Relaxed structures from a DFT study of Mg on In's site next to a vacancy of In in In2O3 (Ia-3); on the In site with 6 O at a mean 2.18 Å and the In site with 6 O at a mean 2.19 Å

They can include metastable forms, forms that only their symmetry keeps from distorting, and reference structures, such as a clean host or a free molecule. Many lattices were held, and may come from another functional. Learned potentials proposed many of the starting structures, and made any amorphous part.

A supercell with the defect (62 In, 1 Mg and 96 O atoms, charge -1, net moment 1 μB), relaxed in HSE06:
159
Lattice="0 -10.157 -10.157 0 -10.157 10.157 -10.157 0 10.157" pbc="T T T"
In -2.202 -10.162 -7.626
In -0.025 -7.617 -7.274
O -0.955 -11.577 -6.413
O -1.436 -8.824 -6.015
In -2.529 -12.347 -5.103
O -1.415 -13.888 -4.11
O -3.783 -8.82 -4.103
O -4.056 -11.591 -3.783
O -1.321 -11.117 -3.653
O -0.983 -6.517 -3.733
O -6.172 -9.731 -3.013
In -2.897 -10.145 -2.589
In -2.166 -5.045 -2.554
In -2.163 -15.266 -2.535
In -4.978 -12.764 -2.321
O -6.173 -10.594 -2.023
O -3.715 -14.284 -1.424
O -1.337 -9.197 -1.438
O -0.97 -3.659 -1.362
O -0.979 -13.799 -1.35
O -4.04 -8.7 -1.305
O -1.41 -16.584 -0.967
O -3.755 -11.499 -0.997
O -1.411 -6.42 -0.977
In -5.078 -15.224 0.003
In -0.006 -15.237 -0.005
In -2.548 -13.031 -0.013
In -7.719 -12.398 0.029
In -5.016 -10.086 0.035
In -2.495 -7.943 0.02
In -0.006 -5.078 -0.013
In -2.528 -2.873 -0.015
O -1.445 -11.49 0.934
O -3.672 -16.576 0.985
O -6.467 -8.809 0.965
O -3.649 -6.412 0.977
O -1.421 -1.345 0.968
O -6.075 -11.564 1.186
O -4.128 -13.797 1.329
O -0.964 -8.743 1.333
O -4.102 -3.646 1.343
O -1.007 -18.905 1.372
O -1.368 -14.254 1.411
O -6.43 -6.052 1.422
O -1.342 -4.11 1.417
O -8.824 -11.153 1.481
O -3.709 -9.164 1.456
In -0.01 -12.694 2.195
In -5.077 -7.6 2.203
In -0.022 -2.541 2.205
In -2.886 -15.241 2.539
In -7.293 -10.138 2.51
In -2.879 -5.072 2.541
In -2.176 -10.16 2.558
In -5.086 -12.69 2.852
In -0.011 -7.622 2.876
In -5.064 -2.521 2.899
O -3.763 -11.131 3.632
O -6.424 -4.122 3.642
O -3.71 -0.975 3.637
O -4.127 -16.664 3.746
O -1.372 -16.22 3.671
O -6.42 -14.276 3.654
O -9.195 -13.809 3.738
O -1.002 -11.573 3.707
O -8.822 -9.181 3.654
O -6.061 -8.741 3.722
O -4.097 -6.514 3.738
O -1.342 -6.051 3.656
O -6.508 -11.514 4.033
O -3.665 -13.891 4.094
O -1.42 -8.815 4.11
O -8.751 -6.438 4.122
O -3.647 -3.754 4.104
In -7.626 -2.866 5.044
Mg -4.982 -0.099 4.989
In -2.566 -17.463 5.093
In -5.076 -15.249 5.074
In -0.005 -15.234 5.081
In -7.622 -13.05 5.059
In -2.523 -12.349 5.075
In -10.151 -10.158 5.077
In -5.085 -10.161 5.062
In -7.626 -7.965 5.074
In -2.523 -7.283 5.094
In -5.08 -5.099 5.053
In -0.006 -5.083 5.084
O -1.41 -13.886 6.04
O -8.712 -11.505 6.038
O -3.675 -8.816 6.041
O -6.492 -6.444 6.047
O -6.468 -16.727 6.094
O -6.054 -13.866 6.415
O -4.144 -11.593 6.403
O -9.18 -8.743 6.427
O -0.967 -6.501 6.436
O -6.037 -3.694 6.387
O -3.719 -16.178 6.5
O -8.801 -14.271 6.487
O -1.385 -11.111 6.501
O -6.424 -9.198 6.486
O -3.733 -6.049 6.5
O -8.799 -4.153 6.491
In -4.994 -17.722 7.341
In -10.152 -12.698 7.264
In -5.082 -7.611 7.269
In -7.271 -15.25 7.626
In -7.958 -10.161 7.614
In -2.906 -10.156 7.616
In -7.275 -5.067 7.598
In -10.075 -17.846 7.95
In -5.082 -12.701 7.961
In -10.151 -7.619 7.959
O -8.8 -16.159 8.735
O -3.734 -14.264 8.732
O -6.424 -11.121 8.737
O -1.383 -9.195 8.728
O -8.8 -6.048 8.743
O -6.029 -16.643 8.834
O -9.181 -11.577 8.801
O -4.144 -8.721 8.82
O -6.055 -6.442 8.813
O -9.196 -1.555 8.937
O -6.457 -3.569 9.125
O -6.493 -13.88 9.182
O -3.674 -11.497 9.183
O -8.721 -8.812 9.187
O -8.885 -18.838 9.384
In -7.645 -17.42 10.171
In -5.077 -15.216 10.172
In -7.62 -12.347 10.163
In -10.149 -10.162 10.15
In -5.089 -10.151 10.17
In -2.53 -7.961 10.16
In -7.62 -7.274 10.174
O -8.747 -13.881 11.107
O -6.513 -8.807 11.189
O -8.739 -3.788 11.154
O -9.211 -16.613 11.537
O -6.052 -11.579 11.497
O -9.201 -6.514 11.489
O -8.816 -11.132 11.58
O -3.762 -9.175 11.585
O -6.422 -6.04 11.578
In -5.101 -7.648 12.41
In -7.982 -15.234 12.697
In -7.972 -5.086 12.696
In -7.255 -10.194 12.761
O -8.831 -9.176 13.743
O -9.209 -13.857 13.853
O -6.052 -8.778 14.047
O -8.734 -6.382 14.235
O -6.44 -11.508 14.282
In -7.678 -7.945 15.172
In -10.111 -10.134 15.294
O -8.892 -11.637 16.009
O -9.169 -8.593 16.446
In -10.08 -12.634 17.429
In -10.126 -10.173 20.26
